Relaxed surfaces of AgInTe2 (I-42d)

Miller indices refer to the conventional cell with roughly a = 6.5 Å, c = 12.6 Å. A slab's termination, or an adsorbate's site, needn't be the most stable one. Unless it was free, the lattice is the bulk crystal's, which may come from another functional.

A (101) slab (6 Ag, 6 In and 12 Te atoms), relaxed in r2SCAN+rVV10 with the first 12 atoms held:
24
Lattice="6.4142 0 0 -3.2071 7.0564 0 0 0 30.8416" pbc="T T F"
In 0 1.342 11.485
Te 1.604 6.262 12.215
Ag 3.207 4.141 12.913
Te 1.621 2.013 13.628
Ag 0 6.941 14.342
Te -1.604 4.82 15.041
In 0 2.684 15.77
Te 4.793 0.555 16.484
In 3.207 5.483 17.199
Te 1.604 3.347 17.928
Ag 3.207 1.226 18.627
Te -1.586 6.154 19.341
Te 1.089 4.87 7.416
Ag 3.096 6.342 8.233
Ag 2.839 3.456 8.907
Te 1.727 0.831 9.32
In 0.125 5.62 9.899
Te -1.596 3.536 10.748
Ag 0.21 4.196 20.188
Te 4.966 1.964 20.659
In 3.215 6.755 21.579
In 2.804 2.424 22.283
Te 1.468 4.805 22.559
Te 1.724 0.347 23.649

A (110) slab (6 Ag, 6 In and 12 Te atoms), relaxed in r2SCAN+rVV10:
24
Lattice="7.751 0 0 -2.4431 7.3559 0 0 0 25.7633" pbc="T T F"
Te 2.721 6.39 6.535
Te 0.002 2.837 7.088
In 7.287 0.172 7.731
Ag 2.395 4.066 7.885
Ag 1.811 7.075 9.02
In -1.201 3.723 9.441
Te -0.984 6.516 9.442
Te 3.99 2.571 9.519
Te 2.744 6.357 11.582
Ag -2.411 7.333 11.684
Te 0.038 2.744 11.772
In 2.715 3.558 11.819
In 1.494 7.236 13.944
Te -1.184 6.422 13.991
Ag -1.19 3.655 14.08
Te 3.965 2.679 14.181
Te 2.769 6.249 16.244
In 0.02 0.045 16.323
Te 0.238 2.838 16.322
Ag 3.032 3.397 16.743
Ag 3.617 0.388 17.879
In 6.065 3.85 18.032
Te -1.22 6.515 18.675
Te 3.943 2.712 19.228

A (102) slab (10 Ag, 10 In and 20 Te atoms), relaxed in r2SCAN+rVV10:
40
Lattice="6.4142 0 0 0 17.961 0 0 0 23.4029" pbc="T T F"
Te 1.504 13.507 6.623
Te 1.458 8.977 6.822
Te 1.692 17.895 6.88
Te 1.545 4.389 7.093
Ag 2.745 6.789 7.705
Ag 2.666 11.271 7.687
In 2.79 15.508 7.839
In 2.874 2.155 7.976
In 0.162 9.015 9.207
Te 4.952 11.325 9.235
Ag 0.533 13.366 9.18
Ag 0.295 17.752 9.273
In 0.031 4.577 9.452
Te 4.816 6.8 9.461
Te 4.973 15.563 9.51
Te 5.073 2.088 9.58
In 3.42 11.205 11.539
Ag 3.223 2.106 11.653
Te 1.725 4.445 11.701
Te 1.633 9.037 11.671
Te 1.689 13.425 11.701
Te 1.633 17.814 11.732
Ag 3.223 6.784 11.75
In 3.42 15.645 11.864
Te 5.073 6.801 13.823
Te 4.816 2.089 13.942
Te 4.973 11.288 13.893
In 0.031 4.313 13.951
Ag 0.295 9.098 14.13
Ag 0.533 13.484 14.223
Te 4.952 15.526 14.168
In 0.162 17.836 14.196
In 2.874 6.734 15.427
In 2.79 11.343 15.564
Ag 2.745 2.101 15.698
Ag 2.666 15.579 15.716
Te 1.545 4.5 16.31
Te 1.692 8.955 16.523
Te 1.458 17.873 16.581
Te 1.504 13.343 16.78

A (001) slab (8 Ag, 8 In and 16 Te atoms), relaxed in r2SCAN+rVV10:
32
Lattice="6.4142 0 0 0 12.8284 0 0 0 26.971" pbc="T T F"
Te 4.265 2.279 7.011
Te 2.149 4.135 7.011
In 0 9.621 8.045
In 0 3.207 8.733
Ag 3.759 0.6 9.056
Ag 2.655 5.814 9.056
Te 1.555 8.034 10.127
Te 4.859 11.208 10.127
Te 1.526 1.519 10.357
Te 4.888 4.896 10.357
Ag 3.207 9.621 11.686
Ag 3.207 3.207 11.799
In 0.079 6.554 11.96
In 6.336 12.688 11.96
Te 4.811 1.642 13.485
Te 1.604 4.773 13.485
Te 4.811 8.189 13.485
Te 1.604 11.053 13.485
In 3.129 6.554 15.011
In 3.286 12.688 15.011
Ag 0 3.207 15.172
Ag 0 9.621 15.285
Te 1.681 1.519 16.614
Te 4.733 4.896 16.614
Te 1.652 8.034 16.844
Te 4.762 11.208 16.844
Ag 5.862 0.6 17.915
Ag 0.552 5.814 17.915
In 3.207 3.207 18.238
In 3.207 9.621 18.926
Te 5.356 2.279 19.96
Te 1.058 4.135 19.96

A (110) slab (10 Ag, 10 In and 20 Te atoms), relaxed in r2SCAN+rVV10 with the first 16 atoms held:
40
Lattice="7.751 0 0 -2.4431 7.3559 0 0 0 34.8343" pbc="T T F"
In 3.876 0 14.016
Te 3.935 2.768 14.028
Ag -1.222 3.678 14.016
Te -1.176 6.426 14.003
In 0 0 16.283
Te 0.06 2.768 16.271
Ag 2.654 3.678 16.283
Te 2.7 6.426 16.296
Te 3.921 2.749 18.539
Ag 3.876 0 18.551
In -1.222 3.678 18.551
Te -1.162 6.446 18.563
Ag 0 0 20.819
Te 0.046 2.749 20.831
In 2.654 3.678 20.819
Te 2.714 6.446 20.807
Te 2.656 6.488 6.54
Te -0.054 2.88 7.038
In 7.248 0.225 7.732
Ag 2.323 4.132 7.813
Ag 1.777 7.122 9.057
Te 3.929 2.633 9.422
In 6.495 3.764 9.391
Te -1.027 6.554 9.444
Te 2.68 6.434 11.637
Te -0.008 2.758 11.71
In 2.644 3.629 11.701
Ag 5.303 7.334 11.707
Ag 6.524 3.656 23.127
Te -1.229 6.436 23.125
In 1.422 7.307 23.134
Te 3.902 2.756 23.198
In 7.716 0.086 25.444
Te 0.195 2.876 25.391
Te 2.707 6.311 25.412
Ag 2.999 3.444 25.778
Ag 3.545 0.454 27.021
In 6.026 3.902 27.102
Te -1.275 6.558 27.796
Te 3.878 2.81 28.294

A (110) slab with CO added as an adsorbate (4 Ag, 1 C, 4 In, 1 O and 8 Te atoms), relaxed in r2SCAN with the first 8 atoms held:
18
Lattice="7.9045 0 0 -2.5322 7.4879 0 0 0 21.34" pbc="T T F"
Te 2.428 6.715 5.712
Te -0.071 2.835 5.912
In 7.299 0.183 6.612
Ag 2.263 4.188 6.633
Ag 3.952 0 8.268
Te 3.983 2.797 8.254
In -1.266 3.744 8.268
Te -1.219 6.563 8.282
Te 0.044 2.772 10.555
In 2.688 3.785 10.562
Te 2.821 6.611 10.555
Ag -2.262 7.422 10.774
In 3.366 0.135 12.211
Ag 6.53 3.758 12.767
Te 3.834 2.797 12.919
Te -1.394 6.505 13.228
C -0.37 2.986 14.567
O 0.082 3.019 15.601

A (110) slab (4 Ag, 4 In and 8 Te atoms), relaxed in RPBE with the first 8 atoms held:
16
Lattice="8.1021 0 0 -2.5987 7.674 0 0 0 21.5045" pbc="T T F"
In 0 0 9.572
Te 0.045 2.887 9.561
Ag 2.752 3.837 9.572
Te 2.784 6.706 9.583
Ag 4.051 0 11.933
Te 4.083 2.869 11.922
In -1.299 3.837 11.933
Te -1.255 6.724 11.944
Te 3.865 3.087 6.985
Te -1.322 6.81 7.163
In 3.699 0.489 7.829
Ag 6.304 4.07 7.798
Ag 7.604 0.233 13.707
In 2.4 4.326 13.676
Te -0.023 2.973 14.341
Te 2.566 6.924 14.519

A (110) slab with H added as an adsorbate (4 Ag, 1 H, 4 In and 8 Te atoms, net moment 0.3 μB), relaxed in RPBE with the first 8 atoms held:
17
Lattice="8.1021 0 0 -2.5987 7.674 0 0 0 21.5045" pbc="T T F"
Te 3.865 3.087 5.735
Te -1.322 6.81 5.913
Ag 6.304 4.07 6.548
In 3.699 0.489 6.579
In 0 0 8.322
Te 0.045 2.887 8.311
Ag 2.752 3.837 8.322
Te 2.784 6.706 8.333
Te 4.058 2.88 10.635
In 6.818 3.761 10.748
Te -1.243 6.721 10.701
Ag 1.538 7.64 10.802
Ag 7.694 0.298 12.483
In 2.784 3.879 13.064
Te 2.693 6.73 13.129
Te -0.036 2.996 13.164
H 3.514 3.109 14.456

A (110) slab with H added as an adsorbate (4 Ag, 1 H, 4 In and 8 Te atoms), relaxed in RPBE with the first 8 atoms held:
17
Lattice="8.1021 0 0 -2.5987 7.674 0 0 0 21.5045" pbc="T T F"
Te 3.865 3.087 5.735
Te -1.322 6.81 5.913
Ag 6.304 4.07 6.548
In 3.699 0.489 6.579
In 0 0 8.322
Te 0.045 2.887 8.311
Ag 2.752 3.837 8.322
Te 2.784 6.706 8.333
Te 3.998 2.611 10.683
In 6.601 3.749 10.659
Te -1.273 6.678 10.683
Ag 1.77 7.399 10.946
In 1.97 4.581 11.486
Ag 7.794 0.491 12.397
Te -0.071 3.188 13.043
Te 2.839 7.287 13.564
H 4.814 1.121 13.962

A (110) slab with H added as an adsorbate (4 Ag, 1 H, 4 In and 8 Te atoms), relaxed in RPBE with the first 8 atoms held:
17
Lattice="8.1021 0 0 -2.5987 7.674 0 0 0 21.5045" pbc="T T F"
Te 3.865 3.087 5.735
Te -1.322 6.81 5.913
Ag 6.304 4.07 6.548
In 3.699 0.489 6.579
In 0 0 8.322
Te 0.045 2.887 8.311
Ag 2.752 3.837 8.322
Te 2.784 6.706 8.333
Te 4.014 2.631 10.724
In 6.723 3.715 10.716
Te -1.357 6.657 10.719
H 1.615 5.462 10.82
Ag 1.549 7.328 10.985
In 2.315 4.411 12.267
Ag 7.683 0.331 12.537
Te -0.064 3.05 13.154
Te 2.813 6.849 13.589

A (110) slab (4 Ag, 4 In and 8 Te atoms), relaxed in RPBE with the first 8 atoms held:
16
Lattice="8.1021 0 0 -2.5987 7.674 0 0 0 21.5045" pbc="T T F"
Te 3.865 3.087 5.735
Te -1.322 6.81 5.913
Ag 6.304 4.07 6.548
In 3.699 0.489 6.579
In 0 0 8.322
Te 0.045 2.887 8.311
Ag 2.752 3.837 8.322
Te 2.784 6.706 8.333
Te 4.079 2.781 10.649
In 6.772 3.839 10.677
Te -1.22 6.724 10.673
Ag 1.641 7.476 10.928
Ag 7.621 0.187 12.444
In 2.428 4.245 12.419
Te -0.035 2.952 13.073
Te 2.684 6.784 13.444
